Relaxed surfaces of AgAl2CGa (R-3m)

Miller indices refer to the conventional cell with roughly a = 3.1 Å, c = 51.7 Å. A slab's termination, or an adsorbate's site, needn't be the most stable one. Unless it was free, the lattice is the bulk crystal's, which may come from another functional.

A (0001) slab (2 Ag, 4 Al, 2 C and 2 Ga atoms), relaxed in RPBE:
10
Lattice="3.1196 0 0 -1.5598 2.7016 0 0 0 29.5764" pbc="T T F"
Ag 0 0 7.269
Al 1.56 0.901 9.406
C 0 1.801 10.46
Al 0 0 11.505
Ga 1.56 0.901 13.721
Ga 0 1.801 15.855
Al 0 0 18.071
C 1.56 0.901 19.116
Al 0 1.801 20.17
Ag 0 0 22.307

A (0001) slab with O added as an adsorbate (8 Ag, 16 Al, 8 C, 8 Ga and 1 O atoms), relaxed in RPBE with the first 20 atoms held:
41
Lattice="6.2391 0 0 -3.1196 5.4032 0 0 0 29.5764" pbc="T T F"
Ag 0 0 6.019
Ag 3.12 0 6.019
Ag -1.56 2.702 6.019
Ag 1.56 2.702 6.019
Al 1.56 0.901 8.156
Al 4.679 0.901 8.156
Al 0 3.602 8.156
Al 3.12 3.602 8.156
C 0 1.801 9.21
C 3.12 1.801 9.21
C -1.56 4.503 9.21
C 1.56 4.503 9.21
Al 0 0 10.255
Al 3.12 0 10.255
Al -1.56 2.702 10.255
Al 1.56 2.702 10.255
Ga 1.56 0.901 12.471
Ga 4.679 0.901 12.471
Ga 0 3.602 12.471
Ga 3.12 3.602 12.471
Ga 1.56 4.503 14.542
Ga 0.007 1.797 14.555
Ga 3.113 1.797 14.555
Ga -1.56 4.511 14.555
Al -1.56 2.702 16.747
Al 1.56 2.707 16.781
Al 0.005 5.401 16.781
Al 3.115 5.401 16.781
C 1.56 0.901 17.848
C 4.679 0.897 17.784
C 0.003 3.604 17.784
C 3.116 3.604 17.784
Al -0.024 1.815 18.858
Al 3.144 1.815 18.858
Al -1.56 4.475 18.858
Al 1.56 4.503 18.922
Ag -1.56 2.702 20.917
Ag 1.56 2.764 21.072
Ag 0.054 5.372 21.072
Ag 3.066 5.372 21.072
O 1.56 0.901 22.232

A (0001) slab with O added as an adsorbate (8 Ag, 16 Al, 8 C, 8 Ga and 1 O atoms), relaxed in RPBE with the first 20 atoms held:
41
Lattice="6.2391 0 0 -3.1196 5.4032 0 0 0 29.5764" pbc="T T F"
Ag 0 0 6.019
Ag 3.12 0 6.019
Ag -1.56 2.702 6.019
Ag 1.56 2.702 6.019
Al 1.56 0.901 8.156
Al 4.679 0.901 8.156
Al 0 3.602 8.156
Al 3.12 3.602 8.156
C 0 1.801 9.21
C 3.12 1.801 9.21
C -1.56 4.503 9.21
C 1.56 4.503 9.21
Al 0 0 10.255
Al 3.12 0 10.255
Al -1.56 2.702 10.255
Al 1.56 2.702 10.255
Ga 1.56 0.901 12.471
Ga 4.679 0.901 12.471
Ga 0 3.602 12.471
Ga 3.12 3.602 12.471
Ga 0 1.802 14.525
Ga 3.119 1.8 14.525
Ga -1.56 4.503 14.53
Ga 1.561 4.503 14.525
Al 3.145 0.016 16.724
Al 6.213 0.014 16.724
Al 1.56 2.702 16.712
Al 4.68 2.672 16.724
C 1.559 0.904 17.767
C 4.679 0.901 17.847
C 0.003 3.602 17.767
C 3.118 3.6 17.767
Al -1.56 4.503 18.703
Al 0.028 1.814 18.85
Al 3.094 1.818 18.85
Al 1.557 4.472 18.85
O -1.56 4.503 20.448
Ag 1.56 2.702 20.959
Ag 5.958 0.028 21.165
Ag 3.284 0.23 21.165
Ag 4.796 2.444 21.165
